Relaxed structures: FrLuSe2

Biaxial strain was applied to FrLuSe2 in the (10-10) plane. Positive strain is tensile. Indices refer to the conventional cell of the ordered crystal (R-3m). The atoms and the rest of the lattice relaxed, so that the only stress is the imposed one.

FrLuSe2 (R-3m), relaxed in r2SCAN (our DFT code):
{"group": "R-3m", "cell": {"a": 4.176, "c": 25.489}, "sites": [["Fr", "3a", 0, 0, 0], ["Lu", "3b", 0, 0, 0.5], ["Se", "6c", 0, 0, 0.226]]}

FrLuSe2 (R-3m), relaxed in r2SCAN+SOC (our DFT code):
{"group": "R-3m", "cell": {"a": 4.172, "c": 25.474}, "sites": [["Fr", "3a", 0, 0, 0], ["Lu", "3b", 0, 0, 0.5], ["Se", "6c", 0, 0, 0.2261]]}

FrLuSe2 (R-3m), relaxed in SCAN+rVV10 (VASP):
{"group": "R-3m", "cell": {"a": 4.146, "c": 25.264}, "sites": [["Fr", "3a", 0, 0, 0], ["Lu", "3b", 0, 0, 0.5], ["Se", "6c", 0, 0, 0.2264]]}

FrLuSe2 (R-3m), -0.8% biaxial strain in the (10-10) plane, relaxed in r2SCAN (our DFT code):
{"group": "C2/m", "cell": {"a": 7.269, "b": 4.143, "c": 8.76, "beta": 105.8}, "sites": [["Fr", "2a", 0, 0, 0], ["Lu", "2d", 0, 0.5, 0.5], ["Se", "4i", 0.2259, 0, 0.6789]]}

FrLuSe2 (R-3m), -0.8% biaxial strain in the (10-10) plane, relaxed in PBEsol (our DFT code):
{"group": "C2/m", "cell": {"a": 7.181, "b": 4.09, "c": 8.621, "beta": 105.84}, "sites": [["Fr", "2a", 0, 0, 0], ["Lu", "2d", 0, 0.5, 0.5], ["Se", "4i", 0.227, 0, 0.6815]]}

FrLuSe2 (R-3m), -0.8% biaxial strain in the (10-10) plane, relaxed in r2SCAN+SOC (our DFT code):
{"group": "C2/m", "cell": {"a": 7.264, "b": 4.138, "c": 8.753, "beta": 105.78}, "sites": [["Fr", "2a", 0, 0, 0], ["Lu", "2d", 0, 0.5, 0.5], ["Se", "4i", 0.2261, 0, 0.679]]}

FrLuSe2 (R-3m), -0.8% biaxial strain in the (10-10) plane, relaxed in SCAN+rVV10 (VASP):
{"group": "C2/m", "cell": {"a": 7.215, "b": 4.113, "c": 8.681, "beta": 105.78}, "sites": [["Fr", "2a", 0, 0, 0], ["Lu", "2d", 0, 0.5, 0.5], ["Se", "4i", 0.2262, 0, 0.6798]]}

FrLuSe2 (R-3m), +0.8% biaxial strain in the (10-10) plane, relaxed in r2SCAN (our DFT code):
{"group": "C2/m", "cell": {"a": 7.197, "b": 4.209, "c": 8.905, "beta": 105.89}, "sites": [["Fr", "2a", 0, 0, 0], ["Lu", "2d", 0, 0.5, 0.5], ["Se", "4i", 0.226, 0, 0.6774]]}

FrLuSe2 (R-3m), +0.8% biaxial strain in the (10-10) plane, relaxed in PBEsol (our DFT code):
{"group": "C2/m", "cell": {"a": 7.102, "b": 4.156, "c": 8.764, "beta": 105.94}, "sites": [["Fr", "2a", 0, 0, 0], ["Lu", "2d", 0, 0.5, 0.5], ["Se", "4i", 0.2268, 0, 0.6801]]}

FrLuSe2 (R-3m), +0.8% biaxial strain in the (10-10) plane, relaxed in r2SCAN+SOC (our DFT code):
{"group": "C2/m", "cell": {"a": 7.19, "b": 4.205, "c": 8.899, "beta": 105.89}, "sites": [["Fr", "2a", 0, 0, 0], ["Lu", "2d", 0, 0.5, 0.5], ["Se", "4i", 0.2261, 0, 0.6775]]}

FrLuSe2 (R-3m), +0.8% biaxial strain in the (10-10) plane, relaxed in SCAN+rVV10 (VASP):
{"group": "C2/m", "cell": {"a": 7.139, "b": 4.179, "c": 8.83, "beta": 105.98}, "sites": [["Fr", "2a", 0, 0, 0], ["Lu", "2d", 0, 0.5, 0.5], ["Se", "4i", 0.2266, 0, 0.6784]]}

FrLuSe2 (R-3m), +1.6% biaxial strain in the (10-10) plane, relaxed in r2SCAN (our DFT code):
{"group": "C2/m", "cell": {"a": 7.162, "b": 4.243, "c": 8.978, "beta": 105.94}, "sites": [["Fr", "2a", 0, 0, 0], ["Lu", "2d", 0, 0.5, 0.5], ["Se", "4i", 0.226, 0, 0.6766]]}

FrLuSe2 (R-3m), +1.6% biaxial strain in the (10-10) plane, relaxed in PBEsol (our DFT code):
{"group": "C2/m", "cell": {"a": 7.065, "b": 4.189, "c": 8.835, "beta": 105.99}, "sites": [["Fr", "2a", 0, 0, 0], ["Lu", "2d", 0, 0.5, 0.5], ["Se", "4i", 0.2266, 0, 0.6793]]}

FrLuSe2 (R-3m), +1.6% biaxial strain in the (10-10) plane, relaxed in r2SCAN+SOC (our DFT code):
{"group": "C2/m", "cell": {"a": 7.155, "b": 4.239, "c": 8.972, "beta": 105.95}, "sites": [["Fr", "2a", 0, 0, 0], ["Lu", "2d", 0, 0.5, 0.5], ["Se", "4i", 0.2261, 0, 0.6767]]}

FrLuSe2 (R-3m), +1.6% biaxial strain in the (10-10) plane, relaxed in SCAN+rVV10 (VASP):
{"group": "C2/m", "cell": {"a": 7.091, "b": 4.212, "c": 8.902, "beta": 106.04}, "sites": [["Fr", "2a", 0, 0, 0], ["Lu", "2d", 0, 0.5, 0.5], ["Se", "4i", 0.2266, 0, 0.6777]]}

FrLuSe2 (R-3m), +1.6% biaxial strain in the (10-10) plane, other dimensions held, relaxed in r2SCAN (our DFT code):
{"group": "C2/m", "cell": {"a": 7.233, "b": 4.243, "c": 8.963, "beta": 105.6}, "sites": [["Fr", "2a", 0, 0, 0], ["Lu", "2d", 0, 0.5, 0.5], ["Se", "4i", 0.2248, 0, 0.676]]}

FrLuSe2 (R-3m), +1.6% biaxial strain in the (10-10) plane, other dimensions held, relaxed in PBEsol (our DFT code):
{"group": "C2/m", "cell": {"a": 7.14, "b": 4.189, "c": 8.821, "beta": 105.65}, "sites": [["Fr", "2a", 0, 0, 0], ["Lu", "2d", 0, 0.5, 0.5], ["Se", "4i", 0.2255, 0, 0.6786]]}

FrLuSe2 (R-3m), +1.6% biaxial strain in the (10-10) plane, other dimensions held, relaxed in r2SCAN+SOC (our DFT code):
{"group": "C2/m", "cell": {"a": 7.226, "b": 4.239, "c": 8.957, "beta": 105.6}, "sites": [["Fr", "2a", 0, 0, 0], ["Lu", "2d", 0, 0.5, 0.5], ["Se", "4i", 0.2249, 0, 0.6761]]}

FrLuSe2 (R-3m), +1.6% biaxial strain in the (10-10) plane, other dimensions held, relaxed in SCAN+rVV10 (VASP):
{"group": "C2/m", "cell": {"a": 7.181, "b": 4.212, "c": 8.884, "beta": 105.63}, "sites": [["Fr", "2a", 0, 0, 0], ["Lu", "2d", 0, 0.5, 0.5], ["Se", "4i", 0.2252, 0, 0.6768]]}
